Relaxed surfaces of PrCo2B2 (I4/mmm)

Miller indices refer to the conventional cell with roughly a = 3.6 Å, c = 10.1 Å. A slab's termination, or an adsorbate's site, needn't be the most stable one. Unless it was free, the lattice is the bulk crystal's, which may come from another functional.

A (001) slab with O added as an adsorbate (B8Co8OPr4), relaxed in RPBE with the first 13 atoms held:
21
Lattice="5.1078 0 0 0 5.1078 0 0 0 25.7489" pbc="T T F"
Pr 0 0 6.856
B 2.554 0 8.221
B 0 2.554 8.221
Co 1.296 1.296 9.073
Co 3.812 1.296 9.073
Co 1.296 3.812 9.073
Co 3.812 3.812 9.073
B 0 0 9.911
B 2.554 2.554 10.002
Pr 2.554 0 11.624
Pr 0 2.554 11.624
B 0 0 13.247
B 2.554 2.554 13.338
Co 1.253 1.267 14.153
Co 3.855 1.267 14.153
Co 1.253 3.841 14.153
Co 3.855 3.841 14.153
B 2.554 0 14.893
B 0 2.554 15.27
Pr 2.555 2.554 16.433
O 5.107 2.554 16.669
